Relaxed surfaces of FeIr8 (I4/mmm)

Miller indices refer to the conventional cell with roughly a = 8.1 Å, c = 3.8 Å. A slab's termination, or an adsorbate's site, needn't be the most stable one. Unless it was free, the lattice is the bulk crystal's, which may come from another functional.

A (301) slab (4 Fe and 32 Ir atoms, net moment 11.6 μB), relaxed in r2SCAN:
36
Lattice="8.1178 0 0 4.0589 7.0307 0 0 0 20.9628" pbc="T T F"
Ir 1.346 0.772 7.217
Fe 4.059 0.797 7.213
Ir 6.771 0.772 7.217
Ir 2.717 3.146 7.225
Ir 5.401 3.146 7.225
Ir 8.118 3.141 7.229
Ir 4.059 5.444 7.183
Ir 6.761 5.456 7.222
Ir 9.475 5.456 7.222
Fe 4.059 3.9 9.345
Ir 2.725 1.562 9.373
Ir 5.392 1.562 9.373
Ir 8.118 1.552 9.399
Ir 6.74 3.904 9.404
Ir 9.495 3.904 9.404
Ir 5.403 6.243 9.371
Ir 10.833 6.243 9.371
Ir 8.118 6.273 9.386
Ir 2.681 0.002 11.559
Ir 5.437 0.002 11.559
Fe 8.118 0.006 11.618
Ir 6.784 2.344 11.59
Ir 9.451 2.344 11.59
Ir 4.059 2.354 11.564
Ir 2.715 4.694 11.592
Ir 5.403 4.694 11.592
Ir 8.118 4.664 11.577
Ir 1.342 0.76 13.738
Ir 4.059 0.764 13.734
Ir 6.776 0.76 13.738
Ir 2.713 3.134 13.746
Ir 5.405 3.134 13.746
Fe 8.118 3.109 13.749
Ir 6.761 5.481 13.741
Ir 9.475 5.481 13.741
Ir 4.059 5.492 13.78

A (301) slab with O added as an adsorbate (4 Fe, 32 Ir and 1 O atoms, net moment 11.2 μB), relaxed in r2SCAN with the first 18 atoms held:
37
Lattice="8.1178 0 0 4.0589 7.0307 0 0 0 20.9628" pbc="T T F"
Ir 4.059 5.444 5.933
Ir 1.346 0.772 5.967
Fe 4.059 0.797 5.963
Ir 6.771 0.772 5.967
Ir 2.717 3.146 5.975
Ir 5.401 3.146 5.975
Ir 8.118 3.141 5.979
Ir 6.761 5.456 5.972
Ir 9.475 5.456 5.972
Ir 2.725 1.562 8.123
Ir 5.392 1.562 8.123
Ir 8.118 1.552 8.149
Fe 4.059 3.9 8.095
Ir 5.403 6.243 8.121
Ir 10.833 6.243 8.121
Ir 8.118 6.273 8.136
Ir 6.74 3.904 8.154
Ir 9.495 3.904 8.154
Ir 2.689 0 10.302
Ir 5.428 0 10.302
Ir 4.059 2.338 10.323
Ir 6.78 2.343 10.336
Ir 9.456 2.343 10.336
Ir 5.412 4.703 10.336
Ir 8.118 4.668 10.319
Ir 10.824 4.703 10.336
Fe 4.059 7.028 10.367
Ir 1.306 0.776 12.484
Ir 4.059 0.816 12.539
Ir 6.812 0.776 12.484
Ir 2.717 3.123 12.484
Ir 5.401 3.123 12.484
Fe 8.118 3.073 12.487
Ir 4.059 5.496 12.505
Ir 6.738 5.438 12.554
Ir 9.498 5.438 12.554
O 8.118 6.254 13.816

A (301) slab with O added as an adsorbate (4 Fe, 32 Ir and 1 O atoms, net moment 11.1 μB), relaxed in r2SCAN with the first 18 atoms held:
37
Lattice="8.1178 0 0 4.0589 7.0307 0 0 0 20.9628" pbc="T T F"
Ir 4.059 5.444 5.933
Ir 1.346 0.772 5.967
Fe 4.059 0.797 5.963
Ir 6.771 0.772 5.967
Ir 2.717 3.146 5.975
Ir 5.401 3.146 5.975
Ir 8.118 3.141 5.979
Ir 6.761 5.456 5.972
Ir 9.475 5.456 5.972
Ir 2.725 1.562 8.123
Ir 5.392 1.562 8.123
Ir 8.118 1.552 8.149
Fe 4.059 3.9 8.095
Ir 5.403 6.243 8.121
Ir 10.833 6.243 8.121
Ir 8.118 6.273 8.136
Ir 6.74 3.904 8.154
Ir 9.495 3.904 8.154
Ir 1.347 2.332 10.335
Ir 6.788 2.348 10.343
Ir 4.084 2.355 10.321
Ir 2.729 4.684 10.337
Ir 5.405 4.688 10.312
Ir 8.111 4.658 10.333
Ir 6.75 6.999 10.329
Ir 9.503 7.029 10.296
Fe 0.013 -0.001 10.357
Ir 1.347 0.745 12.476
Ir 6.803 0.728 12.471
Ir 4.058 0.777 12.469
Ir 2.729 3.135 12.484
Fe 8.177 3.069 12.535
Ir 4.04 5.501 12.513
Ir 9.522 5.482 12.469
Ir 5.351 3.064 12.579
Ir 6.803 5.566 12.586
O 6.845 3.86 13.654

A (301) slab with O added as an adsorbate (4 Fe, 32 Ir and 1 O atoms, net moment 11.4 μB), relaxed in r2SCAN with the first 18 atoms held:
37
Lattice="8.1178 0 0 4.0589 7.0307 0 0 0 20.9628" pbc="T T F"
Ir 4.059 5.444 5.933
Ir 1.346 0.772 5.967
Fe 4.059 0.797 5.963
Ir 6.771 0.772 5.967
Ir 2.717 3.146 5.975
Ir 5.401 3.146 5.975
Ir 8.118 3.141 5.979
Ir 6.761 5.456 5.972
Ir 9.475 5.456 5.972
Ir 2.725 1.562 8.123
Ir 5.392 1.562 8.123
Ir 8.118 1.552 8.149
Fe 4.059 3.9 8.095
Ir 5.403 6.243 8.121
Ir 10.833 6.243 8.121
Ir 8.118 6.273 8.136
Ir 6.74 3.904 8.154
Ir 9.495 3.904 8.154
Ir 2.664 0.015 10.317
Ir 5.438 0.002 10.288
Ir 9.449 2.34 10.315
Ir 4.036 2.365 10.322
Ir 6.781 2.35 10.339
Ir 2.713 4.698 10.341
Ir 5.398 4.699 10.315
Ir 8.115 4.664 10.332
Fe 8.131 0.027 10.375
Ir 4.099 0.755 12.473
Ir 6.742 0.757 12.468
Ir 5.392 3.143 12.485
Fe 8.064 3.149 12.528
Ir 4.071 5.501 12.512
Ir 6.753 5.485 12.482
Ir 9.46 5.519 12.47
Ir 1.35 0.711 12.579
Ir 2.753 3.177 12.571
O 9.417 2.38 13.679
